Relaxed surfaces of PtMo2C8W6Ta8N7 (P-6m2)

Miller indices refer to the conventional cell with roughly a = 2.9 Å, c = 47.1 Å. A slab's termination, or an adsorbate's site, needn't be the most stable one. Unless it was free, the lattice is the bulk crystal's, which may come from another functional.

A (0001) slab with N7Ta6 beyond the crystal's formula (C8Mo2N14PtTa14W6), relaxed in PBEsol:
45
Lattice="2.9119 0 0 -1.456 2.5218 0 0 0 79.1881" pbc="T T F"
N 0 1.681 7.738
Ta 0 0 8.792
N 0 1.681 10.355
Ta 0 0 11.74
N 0 1.681 13.188
Ta 0 0 14.616
N 0 1.681 16.057
Ta 0 0 17.494
N 0 1.681 18.93
Ta 0 0 20.37
N 0 1.681 21.801
Ta 0 0 23.245
N 0 1.681 24.658
Ta 0 0 26.133
C 0 1.681 27.6
W 0 0 28.975
C 0 1.681 30.405
W 0 0 31.798
C 0 1.681 33.226
W 0 0 34.625
C 0 1.681 36.053
Mo 0 0 37.412
Pt 0 1.681 39.594
Mo 0 0 41.776
C 0 1.681 43.135
W 0 0 44.563
C 0 1.681 45.962
W 0 0 47.39
C 0 1.681 48.784
W 0 0 50.214
C 0 1.681 51.588
Ta 0 0 53.055
N 0 1.681 54.53
Ta 0 0 55.943
N 0 1.681 57.387
Ta 0 0 58.818
N 0 1.681 60.258
Ta 0 0 61.694
N 0 1.681 63.131
Ta 0 0 64.572
N 0 1.681 66
Ta 0 0 67.448
N 0 1.681 68.833
Ta 0 0 70.396
N 0 1.681 71.45

A (0001) slab with Pt beyond the crystal's formula (C8Mo2N7Pt2Ta8W6), relaxed in PBEsol:
33
Lattice="2.9119 0 0 -1.456 2.5218 0 0 0 61.9801" pbc="T T F"
Pt 0 1.681 7.556
Mo 0 0 9.633
C 0 1.681 11
W 0 0 12.426
C 0 1.681 13.827
W 0 0 15.25
C 0 1.681 16.645
W 0 0 18.073
C 0 1.681 19.448
Ta 0 0 20.915
N 0 1.681 22.389
Ta 0 0 23.802
N 0 1.681 25.246
Ta 0 0 26.676
N 0 1.681 28.117
Ta 0 0 29.552
N 0 1.681 30.99
Ta 0 0 32.428
N 0 1.681 33.863
Ta 0 0 35.304
N 0 1.681 36.734
Ta 0 0 38.178
N 0 1.681 39.591
Ta 0 0 41.065
C 0 1.681 42.532
W 0 0 43.907
C 0 1.681 45.335
W 0 0 46.73
C 0 1.681 48.153
W 0 0 49.554
C 0 1.681 50.981
Mo 0 0 52.347
Pt 0 1.681 54.424

A (0001) slab with N7Ta8 beyond the crystal's formula (C8Mo2N14PtTa16W6), relaxed in PBEsol:
47
Lattice="2.9119 0 0 -1.456 2.5218 0 0 0 82.1354" pbc="T T F"
Ta 0 0 7.469
N 0 1.681 8.923
Ta 0 0 10.336
N 0 1.681 11.778
Ta 0 0 13.216
N 0 1.681 14.653
Ta 0 0 16.091
N 0 1.681 17.527
Ta 0 0 18.967
N 0 1.681 20.401
Ta 0 0 21.844
N 0 1.681 23.273
Ta 0 0 24.719
N 0 1.681 26.132
Ta 0 0 27.607
C 0 1.681 29.075
W 0 0 30.449
C 0 1.681 31.879
W 0 0 33.272
C 0 1.681 34.7
W 0 0 36.1
C 0 1.681 37.527
Mo 0 0 38.886
Pt 0 1.681 41.068
Mo 0 0 43.25
C 0 1.681 44.608
W 0 0 46.036
C 0 1.681 47.435
W 0 0 48.863
C 0 1.681 50.257
W 0 0 51.687
C 0 1.681 53.061
Ta 0 0 54.528
N 0 1.681 56.003
Ta 0 0 57.416
N 0 1.681 58.862
Ta 0 0 60.291
N 0 1.681 61.734
Ta 0 0 63.168
N 0 1.681 64.609
Ta 0 0 66.044
N 0 1.681 67.483
Ta 0 0 68.92
N 0 1.681 70.358
Ta 0 0 71.8
N 0 1.681 73.213
Ta 0 0 74.666
